Relaxed structures: CoCr on amorphous HfSiO4

The learned potential PET-MAD made the oxide and the electrode by melting and quenching. DFT then relaxed the atoms toward forces of 0.1 eV/Å.

A periodic stack of oxide and electrode (Co53Cr52Hf19O76Si19), relaxed in r2SCAN:
219
Lattice="10.5 0 0 0 10.5 0 0 0 26.3391" pbc="T T T"
O 6.902 7.815 0.028
Hf 3.225 8.601 0.038
O 0.351 1.676 0.239
Si 9.381 2.451 0.247
O 6.285 2.976 0.2
O 10.093 7.236 0.402
O 1.288 9.699 0.435
O 5.135 9.814 0.631
Hf 5.22 1.498 1.041
Hf 9.7 9.152 0.981
Si 6.49 8.978 1.061
O 5.606 5.55 1.174
O 7.859 9.879 1.168
O 3.04 4.571 1.424
O 3.559 7.257 1.432
O 3.238 1.763 1.461
O 8.527 5.351 1.531
O 8.695 2.617 1.719
Si 4.082 5.781 1.716
Si 9.696 6.401 1.747
Hf 1.506 0.703 1.856
Hf 6.945 4.173 1.879
O 10.131 0.116 2.393
O 6.422 0.999 2.484
O 5.156 3.092 2.511
O 6.359 8.285 2.539
O 0.555 6.155 2.572
O 9.009 7.758 2.557
O 2.642 9.708 2.607
Hf 3.315 3.286 2.934
Hf 8.275 0.891 3.118
O 4.045 5.553 3.384
O 1.66 1.905 3.483
Si 7.68 8.246 3.487
O 6.852 4.698 3.794
Si 2.661 9.167 4.141
O 8.062 9.661 4.072
O 3.856 8.068 4.446
O 9.875 4.945 4.474
Hf 0.771 6.486 4.532
O 1.263 8.413 4.462
O 7.504 7.146 4.62
Si 3.966 6.476 4.739
O 8.473 1.793 4.851
O 2.891 0.031 5.027
Si 2.176 1.512 5.033
Si 6.819 5.739 4.994
O 3.225 2.767 5.106
O 2.555 5.945 5.392
O 5.311 6.067 5.546
O 0.869 1.391 5.941
Si 9.402 5.063 5.996
O 7.773 5.221 6.236
O 10.197 6.481 6.321
Hf 9.523 1.79 6.519
O 9.878 3.766 6.831
Cr 6.28 1.496 6.927
Co 3.75 2.974 7.18
Cr 2.511 5.568 7.564
Co 3.822 0.5 7.83
Co 5.843 4.066 7.757
Co 4.081 8.449 8.139
Cr 0.232 7.104 8.165
Co 0.792 3.643 8.326
Co 8.181 0.203 8.434
Cr 0.438 10.108 8.425
Co 7.793 2.942 8.502
Co 7.633 5.929 8.451
Co 6.601 8.175 8.599
Co 5.815 10.291 8.744
Co 2.137 1.782 8.773
Cr 5.122 6.138 8.773
Cr 5.188 2.263 9.104
Co 8.76 8.406 9.249
Co 9.912 1.841 9.331
Cr 3.3 4.071 9.526
Co 2.855 6.979 9.582
Co 0.972 5.395 9.792
Cr 2.913 9.785 9.846
Cr 6.675 4.47 10.19
Cr 9.409 6.216 10.236
Co 9.185 3.832 10.261
Co 7.452 1.715 10.371
Co 4.851 8.242 10.354
Cr 0.809 8.308 10.38
Cr 9.341 10.334 10.528
Co 1.064 0.702 10.719
Cr 1.114 3.133 10.732
Co 5.083 0.506 10.813
Cr 6.91 7.01 10.817
Cr 7.137 9.587 10.759
Co 3.171 1.672 10.927
Co 4.487 5.759 11.118
Co 5.273 2.997 11.588
Cr 2.169 5.625 11.698
Co 9.117 8.207 11.682
Co 9.712 1.817 12.005
Cr 2.944 7.92 11.979
Co 10.392 4.532 12.253
Co 2.711 10.236 12.313
Cr 7.922 3.494 12.371
Cr 3.065 3.605 12.363
Co 0.339 9.727 12.396
Co 6.619 1.274 12.467
Co 6.148 4.978 12.521
Cr 8.341 6.025 12.517
Cr 5.318 9.489 12.559
Co 0.391 6.931 12.752
Cr 5.178 7.237 12.92
Co 8.402 10.289 12.858
Cr 1.563 1.841 13.108
Cr 4.239 1.204 13.355
Cr 7.32 8.195 13.735
Cr 4.203 4.876 13.959
Co 1.56 4.78 14.059
Cr 2.58 6.905 14.094
Co 1.541 8.847 14.139
Co 8.138 1.801 14.179
Cr 10.031 3.131 14.179
Cr 9.652 8.49 14.238
Cr 10.276 0.603 14.282
Cr 5.976 2.997 14.309
Co 3.939 9.05 14.322
Co 6.339 0.177 14.505
Cr 9.553 5.69 14.519
Co 6.724 5.882 14.6
Co 2.351 0.294 14.872
Cr 3.207 2.829 15.105
Cr 4.611 6.744 15.34
Cr 8.005 4.114 15.554
Cr 0.759 6.723 15.763
Cr 8.278 10.129 15.818
Co 1.021 1.821 15.948
Cr 5.992 8.571 15.917
Cr 4.521 0.337 16.057
Co 0.618 4.082 16.124
Cr 8.476 7.366 16.225
Cr 2.843 5.316 16.284
Cr 6.738 1.88 16.442
Cr 0.354 9.401 16.361
Cr 9.187 2.154 16.489
Cr 5.253 4.208 16.45
Cr 2.94 8.533 16.489
Cr 6.693 5.928 17.227
Co 2.416 0.574 17.32
Cr 9.386 5.218 17.374
Co 2.235 2.974 17.554
Co 6.509 10.282 17.598
Co 4.382 6.803 17.698
Co 0.132 0.839 17.884
Co 0.012 7.403 17.934
Cr 4.668 1.974 17.975
Co 7.583 3.631 18.115
Co 1.266 5.093 18.168
Cr 9.011 9.441 18.304
Co 2.249 7.113 18.441
Co 3.654 4.578 18.515
Cr 4.077 9.439 18.521
Co 8.175 1.472 18.556
Co 1.391 9.38 18.604
Cr 10.13 3.18 18.783
O 5.997 6.569 18.99
O 7.172 9.175 19.104
Si 6.53 7.858 19.779
O 4.261 0.694 20.013
Hf 6.292 0.362 20.228
O 4.673 4.569 20.302
O 5.115 8.409 20.407
Hf 4.095 6.571 20.496
O 2.169 7.218 20.53
O 9.63 9.256 20.549
O 7.627 7.359 20.837
O 6.303 2.298 20.872
O 1.853 10.479 20.909
O 10.072 6.715 21.059
Si 3.147 0.942 21.186
O 1.277 4.805 21.194
Si 5.653 3.776 21.317
Si 9.059 7.911 21.262
O 10.314 2.033 21.402
O 2.63 2.444 21.35
Hf 8.342 2.927 21.37
Si 1.104 6.377 21.421
O 7.113 4.494 21.513
Hf 0.077 0.055 21.761
O 7.014 9.906 21.824
O 3.973 6.35 22.428
Hf 1.238 3.319 22.489
O 3.925 0.528 22.601
O 4.937 3.482 22.718
O 8.921 8.434 22.84
O 9.517 3.864 23
O 1.298 6.823 22.97
Si 7.346 9.032 23.131
O 0.863 9.474 23.344
O 7.375 2.189 23.474
O 6.54 7.712 23.495
O 9.693 0.88 23.623
O 1.932 1.662 23.872
O 2.027 4.396 23.933
Si 3.447 0.981 24.079
Hf 3.041 6.058 24.107
Si 8.195 1.027 24.258
O 7.379 10.123 24.322
Si 8.968 4.609 24.355
O 9.459 6.123 24.372
Hf 5.78 3.36 24.485
Hf 0.105 7.678 24.459
O 7.329 4.801 24.563
Hf 0.823 0.221 24.926
O 4.739 5.045 24.895
O 4.559 1.744 24.99
O 2.945 10.256 25.037
Hf 6.129 6.602 25.054
O 4.37 7.57 25.137
O 1.893 7.413 25.343
O 9.774 9.367 25.355
O 9.505 3.782 25.671
O 8.402 1.422 25.802

A periodic stack of oxide and electrode (Co53Cr52Hf19O76Si19), relaxed in r2SCAN:
219
Lattice="10.5 0 0 0 10.5 0 0 0 26.4742" pbc="T T T"
Hf 3.559 7.154 0.07
O 1.237 4.197 0.294
Hf 9.706 4.355 0.266
O 9.573 6.448 0.315
O 3.702 5.165 0.466
O 5.026 0.762 0.586
O 8.824 0.579 0.672
O 1.739 7.469 0.743
O 3.271 2.51 0.955
Si 2.631 4.043 1.021
Hf 5.825 9.372 1.032
Hf 0.947 9.347 1.06
O 7.354 8.261 1.163
O 5.731 3.77 1.347
O 9.803 2.81 1.686
Si 9.614 1.266 1.914
O 4.525 8.039 1.906
Hf 8.57 6.915 2.04
Hf 4.899 2.057 2.068
O 9.235 5.017 2.242
O 0.48 0.501 2.261
O 9.926 8.646 2.307
O 6.444 0.392 2.423
O 2.436 4.272 2.617
O 6.788 5.989 2.557
Si 6.288 4.498 2.746
O 2.456 9.457 2.784
O 8.778 1.269 3.335
O 7.286 3.35 3.272
Si 3.774 8.566 3.284
O 3.676 1.464 3.617
Si 7.442 0.367 3.722
Hf 9.222 3.592 3.734
O 4.972 4.212 3.724
Si 9.594 8.855 3.913
Hf 1.662 0.513 4.018
O 0.883 2.422 3.967
Si 1.664 3.866 3.959
O 3.283 7.211 4.023
O 8.067 9.41 3.986
O 4.775 9.51 4.098
O 0.435 4.85 4.245
O 9.374 7.268 4.18
O 0.191 9.725 4.696
O 6.654 0.953 4.958
O 2.73 3.863 5.146
O 8.56 4.909 5.106
Si 4.327 4.096 5.225
Hf 4.726 0.747 5.291
Si 3.247 6.812 5.599
O 2.707 10.409 5.626
Hf 10.086 6.135 5.742
O 4.391 5.621 5.877
O 4.874 2.784 5.984
O 1.722 6.436 5.975
O 3.737 8.077 6.438
Co 8.873 4.007 6.713
Co 10.061 2.035 6.876
Si 3.063 9.458 7.049
Co 10.214 10.073 6.996
O 4.623 10.294 7.09
Co 7.7 6.733 7.464
Co 7.989 9.145 7.527
Co 1.493 0.969 7.806
Cr 0.874 3.914 7.865
Co 5.276 5.717 7.93
Cr 1.3 6.426 7.93
Co 9.944 7.919 7.886
Co 4.924 2.855 8.081
Co 7.046 4.271 8.215
Cr 6.163 0.19 8.293
Cr 8.589 0.937 8.313
Co 3.799 0.699 8.742
Co 1.688 9.111 8.735
Co 8.981 3.223 8.846
Co 3.293 4.949 8.763
Cr 9.362 5.664 8.918
Co 5.957 8.357 9.031
Co 2.769 2.788 9.185
Cr 0.384 2.052 9.542
Co 6.724 2.215 9.52
Cr 6.862 6.226 9.636
Cr 2.429 6.97 9.603
Cr 8.344 8.109 9.611
Co 10.146 9.984 9.589
Cr 5.323 4.167 10.088
Co 4.681 6.659 10.146
Cr 2.083 0.483 10.239
Cr 1.165 4.78 10.219
Co 0.074 7.363 10.298
Cr 7.629 10.202 10.314
Co 8.734 1.724 10.719
Cr 3.678 8.881 10.654
Cr 7.844 4.316 10.787
Cr 5.189 0.088 10.893
Cr 4.279 2.175 11.005
Co 1.228 9.01 11.33
Cr 3.487 4.799 11.414
Co 6.284 8.291 11.392
Cr 1.796 2.746 11.451
Cr 8.389 6.959 11.58
Cr 0.195 0.714 11.731
Co 10.139 3.138 11.847
Co 6.731 1.876 11.859
Co 9.985 5.369 11.866
Co 1.952 6.657 11.892
Cr 9.057 9.176 12.111
Cr 6.147 5.804 12.158
Co 4.245 7.116 12.444
Cr 2.763 0.583 12.5
Cr 5.6 3.706 12.841
Co 6.931 10.318 12.766
Co 8.036 3.536 12.978
Co 1.349 4.649 13.007
Cr 0.086 7.365 13.116
Cr 4.697 9.379 13.075
Co 3.235 2.97 13.238
Co 2.461 8.602 13.206
Cr 9.076 1.385 13.302
Co 4.869 1.35 13.547
Cr 8.405 5.851 13.693
Cr 0.557 9.923 13.699
Co 1.051 2.084 13.813
Cr 3.739 5.209 13.827
Co 6.936 8.005 13.8
Co 9.948 3.707 14.293
Co 6.901 1.834 14.564
Co 5.946 5.836 14.633
Cr 2.188 6.777 14.556
Cr 8.526 10.244 14.746
Cr 4.455 7.722 14.814
Cr 9.239 8.084 14.904
Cr 5.918 10.055 14.94
Co 7.609 4.117 15.146
Cr 3.235 10.159 15.145
Co 1.761 4.4 15.21
Cr 5.15 3.53 15.254
Cr 10.188 5.881 15.534
Cr 2.817 2.307 15.576
Cr 0.925 8.404 15.644
Cr 0.679 0.511 15.808
Co 8.867 1.992 15.906
Co 7.719 6.391 16.041
Co 4.913 1.298 16.124
Co 7.32 8.682 16.33
Cr 3.798 5.584 16.398
Cr 0.484 2.742 16.558
Co 5.616 7.219 16.835
Co 3.189 8.161 16.786
Co 7.163 0.462 16.852
Co 1.556 6.482 16.937
Co 6.124 4.967 17.048
Co 9.335 10.185 17.103
Cr 6.811 2.75 17.152
Cr 5.092 9.585 17.296
Co 4.199 3.217 17.425
Cr 8.912 4.333 17.355
Cr 2.733 0.755 17.464
Cr 9.429 7.649 17.48
Cr 2.017 4.144 17.82
Co 1.318 9.085 17.826
Cr 10.49 5.724 18.601
Cr 5.29 1.462 18.708
O 8.973 9.123 18.793
O 10.379 0.635 19.907
O 0.843 8.611 19.916
Si 10.001 9.559 19.928
O 4.814 2.545 20.382
O 9.939 5.852 20.513
O 9.994 3.105 20.711
O 2.005 2.187 20.766
O 7.559 4.352 20.819
Si 0.4 1.775 20.965
Si 9.152 4.471 21.065
Si 3.548 1.925 21.216
O 3.725 0.331 21.409
O 9.423 8.949 21.388
Hf 0.531 7.385 21.549
O 4.529 5.574 21.579
Hf 5.764 4.105 21.675
O 2.46 7.977 22.054
O 0.196 0.956 22.351
O 1.355 5.664 22.528
O 4.001 2.761 22.596
O 9.346 4.711 22.655
Hf 3.507 9.558 22.86
Hf 3.328 6.308 22.971
O 7.134 10.246 23.008
O 0.902 3.189 23.307
Hf 8.811 9.098 23.281
Si 0.296 4.642 23.354
O 4.841 7.958 23.421
O 10.399 7.775 23.457
O 6.199 4.388 23.552
O 7.555 7.601 23.76
O 2.171 10.324 23.964
O 4.763 0.346 24.1
Hf 0.74 1.403 24.213
Si 3.709 3.17 24.163
O 3.445 4.734 24.174
Si 6.344 0.142 24.334
O 9.421 0.119 24.517
Si 6.122 7.784 24.455
O 2.567 2.201 24.747
O 10.49 5.216 24.82
O 2.534 7.104 24.796
O 7.166 1.243 25.209
O 4.888 2.829 25.211
O 6.372 9.245 25.302
O 9.746 2.383 25.438
Hf 0.506 7.118 25.433
O 5.595 6.656 25.522
Si 8.737 1.131 25.609
Hf 5.979 4.501 25.57
Hf 3.423 0.67 25.839
O 10.363 8.84 26.005
O 7.788 4.267 26.072
O 3.956 9.153 26.215
O 1.56 0.403 26.386

A periodic stack of oxide and electrode (Co53Cr52Hf19O76Si19), relaxed in r2SCAN:
219
Lattice="10.5 0 0 0 10.5 0 0 0 26.1368" pbc="T T T"
Hf 1.238 2.271 0.24
O 9.802 1.976 0.388
O 3.305 5.458 0.41
Si 1.993 8.895 0.544
Hf 10.215 6.269 0.683
O 8.102 9.71 0.746
O 1.211 7.59 1.021
Si 5.13 8.786 1.115
O 3.527 9.005 1.109
O 1.206 10.24 1.14
O 5.446 7.197 1.176
O 8.729 7.093 1.504
O 2.242 2.463 1.916
O 7.687 2.989 1.856
Hf 4.38 5.776 1.941
O 0.251 4.86 2.022
O 4.799 3.579 2.081
O 5.986 9.386 2.342
Hf 8.137 8.689 2.508
Si 6.367 3.52 2.648
Si 3.574 2.551 2.744
Si 0.616 10.225 2.706
O 4.356 1.182 2.913
O 6.436 5.136 2.96
O 9.998 9.122 2.961
O 10.48 1.166 3.083
O 3.271 6.487 3.368
Hf 8.716 1.862 3.534
O 7.773 0.158 3.628
Si 0.008 5.069 3.589
O 1.95 9.912 3.571
O 6.492 2.561 3.931
O 8.905 5.014 3.855
Hf 5.719 0.25 3.966
O 7.49 7.355 3.992
O 3.251 3.296 4.135
O 0.693 6.455 4.099
Si 7.497 5.782 4.154
O 0.664 3.848 4.449
O 4.437 9.352 4.501
Si 2.228 6.587 4.614
Si 2.879 9.487 4.791
Si 2.115 3.792 5.203
O 8.667 2.308 5.412
O 2.402 8.015 5.392
O 6.956 5.047 5.508
O 2.501 5.326 5.598
O 5.637 1.05 5.849
Hf 6.743 2.926 6.137
O 2.692 10.484 6.072
O 2.099 2.739 6.412
O 4.808 3.398 6.428
Hf 3.858 1.626 6.844
Co 9.482 2.124 7.201
Cr 6.853 5.881 7.351
Cr 2.712 8.928 7.462
Co 9.043 10.092 7.601
Co 8.162 7.985 7.684
Cr 0.916 0.354 7.928
Cr 5.615 9.043 7.938
Co 5.156 4.015 8.233
Co 4.505 6.428 8.239
Co 1.334 2.918 8.311
Co 0.148 7.945 8.252
Co 7.504 3.423 8.514
Co 9.168 6.007 8.488
Co 2.251 6.903 8.639
Co 5.817 1.253 8.916
Co 0.776 5.249 8.977
Co 3.811 0.03 9.114
Co 9.678 3.586 9.086
Cr 8.411 1.335 9.204
Co 3.08 4.71 9.161
Co 3.657 2.532 9.291
Cr 7.461 9.796 9.488
Cr 6.247 7.526 9.694
Cr 10.193 9.841 9.727
Co 1.838 9.234 9.763
Co 7.451 5.25 9.857
Cr 8.667 7.806 10.025
Cr 3.781 8.014 9.961
Cr 1.919 1.145 10.102
Cr 5.953 3.154 10.327
Cr 5.08 5.546 10.427
Cr 10.318 1.87 10.647
Cr 0.751 7.213 10.589
Co 1.396 3.811 10.712
Co 5.338 9.614 10.692
Cr 9.579 5.391 11.062
Co 6.701 0.913 11.19
Co 4.401 1.382 11.192
Cr 2.759 5.933 11.268
Cr 8.286 2.939 11.359
Co 3.704 3.592 11.434
Co 8.842 0.062 11.502
Co 3.216 10.037 11.593
Co 7.484 6.691 11.754
Co 4.944 7.444 12.026
Co 6.702 4.653 12.209
Cr 9.774 8.137 12.2
Cr 0.738 10.223 12.209
Cr 2.203 8.222 12.298
Cr 7.166 8.955 12.335
Cr 1.838 1.879 12.399
Co 10.384 3.805 12.672
Cr 5.883 2.579 12.799
Cr 4.568 5.081 13.047
Co 9.887 1.659 13.142
Cr 5.207 0.093 13.197
Cr 2.163 4.421 13.22
Cr 0.685 6.15 13.262
Cr 7.611 1.083 13.428
Co 8.872 5.714 13.46
Cr 3.851 2.51 13.766
Co 6.442 6.581 13.8
Co 3.139 6.727 13.833
Co 9.315 9.938 13.784
Cr 8.181 3.412 13.987
Cr 3.031 10.447 14.09
Cr 4.966 8.436 14.301
Cr 0.975 8.326 14.476
Cr 0.816 0.4 14.648
Cr 8.436 7.927 14.604
Cr 5.906 4.128 14.784
Cr 1.13 2.71 14.852
Cr 5.557 1.682 15.384
Co 3.292 4.091 15.427
Cr 9.926 4.316 15.465
Cr 7.387 10.038 15.489
Co 7.683 5.693 15.575
Co 1.78 5.822 15.568
Cr 4.797 5.992 15.61
Cr 9.015 1.545 15.691
Co 10.049 6.69 15.758
Co 3.146 7.861 16.014
Co 10.014 9.449 16.128
Cr 4.835 9.879 16.137
Cr 3 1.517 16.16
Co 6.465 7.696 16.195
Co 2.1 9.798 16.41
Co 7.521 3.472 16.488
Co 0.61 1.202 16.98
Co 1.766 3.408 17.177
Co 8.578 7.857 17.156
Cr 4.841 3.223 17.309
Co 7.004 1.353 17.381
Cr 0.961 7.854 17.399
Co 0.51 5.247 17.589
Cr 6.129 5.49 17.579
Co 9.635 3.062 17.663
Co 8.706 5.399 17.697
Cr 3.386 5.5 17.71
Co 4.779 7.798 17.684
Cr 4.374 0.861 18.023
Co 6.602 9.484 17.964
Cr 8.995 10.477 18.039
O 1.976 6.471 18.671
Co 7.142 7.326 18.766
Cr 7.011 3.531 18.88
O 0.472 8.241 19.639
O 3.611 0.332 19.972
Si 1.195 6.855 19.996
O 6.247 10.262 20
O 9.04 9.817 20.107
O 0.238 5.593 20.337
Si 7.543 9.043 20.256
O 0.989 0.105 20.455
O 2.031 2.543 20.494
Hf 8.659 5.424 20.492
O 4.524 8.252 20.506
Si 4.783 9.828 20.611
O 7.112 4.226 20.747
O 7.912 7.33 20.718
Si -0.001 9.376 20.742
Si 2.292 0.989 20.767
O 3.615 4.883 21.344
O 2.083 6.848 21.312
Hf 1.647 4.315 21.411
O 9.862 3.798 21.723
O 8.271 1.445 21.79
Hf 5.398 4.125 21.867
O 7.35 9.297 21.943
O 5.766 2.273 22.117
Hf 4.028 7.043 22.098
O 0.034 8.677 22.191
O 4.92 10.276 22.156
O 5.825 6.062 22.346
O 2.607 0.8 22.379
Si 9.326 2.418 22.445
O 2.832 8.726 22.645
Hf 6.687 0.691 22.734
O 0.192 1.609 22.723
O 8.509 5.952 22.78
Hf 7.177 7.519 22.911
O 0.963 5.47 23.008
O 2.133 3.249 23.143
Si 1.661 1.697 23.351
Hf 1.301 7.569 23.418
O 5.224 8.18 23.49
O 3.077 6.442 23.829
O 8.782 3.048 23.883
O 4.703 3.924 23.884
Hf 9.768 4.995 23.935
Hf 3.969 9.68 23.939
O 4.808 1.067 24.302
O 7.506 0.459 24.585
O 7.737 8.31 24.616
O 1.722 1.103 24.822
Hf 2.833 4.663 24.779
O 10.448 6.784 24.82
Si 4.841 2.585 24.901
O 2.185 8.896 25.046
O 0.985 4.053 25.433
Si 7.339 9.61 25.496
O 6.218 2.813 25.707
O 3.455 2.868 25.706
O 8.883 4.794 25.816
O 5.666 9.45 25.838
Hf 8.22 2.913 25.896

A periodic stack of oxide and electrode (Co53Cr52Hf19O76Si19), relaxed in r2SCAN:
219
Lattice="10.5 0 0 0 10.5 0 0 0 26.0771" pbc="T T T"
Hf 3.694 5.471 0.027
O 3.838 3.548 0.115
O 5.665 5.685 0.053
Si 0.079 1.559 0.274
O 3.241 10.078 0.298
Hf 4.875 1.769 0.426
O 9.776 6.68 0.363
O 6.572 2.805 0.474
O 0.067 10.42 0.463
O 1.665 4.738 0.745
Si 8.104 2.884 0.901
O 8.621 4.377 1.041
O 7.095 7.59 1.153
Hf 1.006 6.523 1.266
O 6.008 0.508 1.581
O 0.559 2.178 1.694
O 3.51 1.695 1.814
O 3.183 6.398 1.838
O 1.59 8.661 1.759
O 9.438 8.665 1.785
Si 3.151 9.406 1.785
O 4.495 8.552 1.917
Si 0.199 9.619 1.931
Hf 2.434 3.265 1.961
Hf 8.532 6.123 2.001
O 8.289 1.904 2.329
Si 6.889 1.082 2.771
O 10.382 6.022 2.912
O 3.851 4.23 3.022
O 0.197 0.039 3.204
Hf 5.895 8.23 3.232
O 2.979 10.195 3.17
O 7.57 4.934 3.311
Si 3.673 5.799 3.321
O 1.217 3.558 3.628
O 7.87 7.491 3.578
O 7.277 10.191 3.61
Hf 10.32 2.039 3.699
O 5.048 6.547 3.721
O 6.184 2.08 3.788
O 2.433 6.011 4.375
O 4.918 9.227 4.638
O 9.433 3.67 4.683
Si 3.576 10.126 4.672
Si 8.092 4.608 4.762
Hf 0.653 5.181 4.832
Si 8.739 7.611 4.938
O 10.206 8.233 4.963
O 9.109 0.602 5.197
O 3.886 1.13 5.236
O 1.019 1.383 5.159
Si 7.719 10.303 5.203
O 8.889 6.005 5.379
O 2.351 9.521 5.566
Hf 5.634 2.385 5.652
O 6.973 4.001 5.734
O 7.798 8.742 5.737
Hf 0.361 10.026 5.79
O 6.601 0.522 6.11
O 1.439 3.958 6.238
O 4.088 3.484 6.272
Hf 2.422 2.167 6.388
Cr 3.023 5.139 6.83
Cr 5.961 9.489 7.526
Cr 2.303 9.267 7.585
Co 7.307 1.898 7.708
Co 1.421 7.033 7.67
Co 7.516 4.197 7.774
Co 6.812 7.166 7.817
Co 4.008 7.315 7.798
Co 0.614 4.811 8.074
Cr 4.677 3.248 8.304
Co 5.411 5.501 8.286
Cr 9.432 6.548 8.3
Co 0.888 0.668 8.372
Co 3.308 1.009 8.588
Cr 9.681 2.322 8.694
Co 10.41 8.93 8.66
Cr 2.191 3.202 9.038
Co 5.604 0.909 9.085
Cr 4.072 9.345 9.068
Cr 3.067 5.629 9.261
Cr 8.247 0.218 9.439
Co 8.075 8.229 9.45
Cr 7.299 5.743 9.67
Cr 9.216 4.294 9.809
Cr 6.912 3.005 9.872
Co 5.42 7.224 9.915
Cr 1.293 7.282 10.11
Co 1.823 9.604 10.138
Co 6.217 9.377 10.187
Co 2.119 1.314 10.432
Co 0.963 4.97 10.502
Cr 4.434 2.3 10.659
Cr 5.143 4.682 10.711
Cr 10.302 0.472 10.845
Co 0.451 2.73 10.982
Cr 9.447 6.341 10.996
Co 3.511 7.986 11.021
Co 9.866 8.669 10.952
Co 6.319 0.916 11.344
Cr 3.955 10.481 11.252
Cr 2.764 3.539 11.366
Cr 8.491 2.205 11.47
Co 7.442 7.489 11.611
Co 7.561 4.754 11.827
Co 2.982 5.823 11.752
Cr 7.972 9.834 11.992
Co 9.847 4.292 12.273
Cr 5.556 6.187 12.33
Co 6.109 2.98 12.438
Cr 5.499 8.755 12.396
Co 1.679 0.952 12.611
Cr 1.296 8.862 12.583
Cr 0.867 6.279 12.727
Cr 1.603 3.637 13.202
Co 3.412 7.499 13.193
Co 9.436 7.965 13.231
Cr 3.737 1.882 13.316
Cr 10.105 2.109 13.327
Co 9.889 10.332 13.28
Cr 4.207 4.405 13.445
Co 5.633 0.419 13.533
Co 3.418 9.863 13.482
Cr 8.763 5.883 13.6
Co 7.701 1.258 13.675
Co 8.163 3.511 13.736
Cr 6.968 7.337 14.149
Co 6.407 4.899 14.32
Cr 7.9 9.414 14.529
Cr 2.343 5.491 14.616
Cr 5.637 2.61 14.814
Co 10.349 4.356 14.766
Co 4.666 6.659 14.834
Co 5.203 8.931 14.754
Cr 1.492 0.059 14.861
Cr 0.306 6.827 15.098
Co 0.991 2.32 15.232
Cr 2.445 8.245 15.229
Co 3.203 2.904 15.321
Co 10.327 9.093 15.275
Cr 9.303 0.951 15.537
Cr 4.014 0.394 15.753
Co 7.795 2.697 15.827
Co 6.584 0.444 15.88
Cr 8.328 5.037 15.882
Co 8.625 7.324 15.996
Cr 4.361 4.697 16.308
Co 6.385 6.32 16.355
Co 1.612 4.151 16.533
Cr 6.568 8.615 16.822
Co 9.984 3.008 16.9
Cr 4.294 8.136 16.919
Co 10.317 5.531 16.991
Cr 5.159 2.256 17.13
Cr 2.451 6.366 17.089
Co 0.288 0.455 17.237
Cr 2.39 1.639 17.239
Cr 8.694 9.58 17.154
Co 6.657 4.193 17.323
Co 2.26 9.605 17.262
Cr 0.507 7.989 17.354
Cr 7.71 1.602 17.928
Co 4.819 6.183 18.117
Cr 4.584 10.196 18.081
Cr 3.316 3.678 18.544
Co 3.016 7.968 18.909
O 10.311 7.731 19.19
O 8.317 9.367 19.623
O 6.892 1.046 19.794
O 4.859 2.839 19.82
Si 9.783 8.989 20.132
O 2.124 3.045 20.412
Si 0.629 6.972 20.432
Si 6.253 2.397 20.515
O 0.479 5.414 20.495
Si 7.196 10.124 20.542
O 5.873 9.181 20.561
O 0.27 10.148 20.553
O 1.988 7.794 20.733
O 7.406 3.466 20.811
O 3.231 0.257 21.315
Hf 3.607 2.185 21.412
O 9.989 7.854 21.441
Hf 1.407 4.27 21.839
O 3.502 4.657 21.781
O 4.74 7.038 21.839
Hf 1.76 9.653 21.792
Si 5.823 8.242 21.915
O 5.65 1.866 21.966
O 7.786 10.402 21.996
O 7.28 7.602 22.083
Si 4.508 5.602 22.579
Hf 7.548 3.915 22.736
O 0.212 2.968 22.811
O 5.865 4.904 23.038
O 8.956 5.211 23.028
O 1.235 6.084 23.027
O 2.641 2.591 23.143
Hf 8.87 7.131 23.132
O 5.432 9.319 23.082
O 1.133 0.385 23.208
O 2.59 8.467 23.456
Si 1.196 1.945 23.601
Hf 6.835 0.563 23.657
O 7.63 2.327 23.799
Si 2.217 6.926 23.941
O 3.662 6.013 23.979
O 9.953 8.325 24.283
Hf 4.047 9.466 24.638
O 4.988 0.769 24.695
O 7.566 7.253 24.81
O 7.719 10.064 25.082
O 1.124 2.016 25.222
O 5.065 8.048 25.417
O 2.115 6.985 25.549
Si 6.315 7.119 25.859
Hf 8.868 8.652 25.861
O 9.111 2.071 25.992
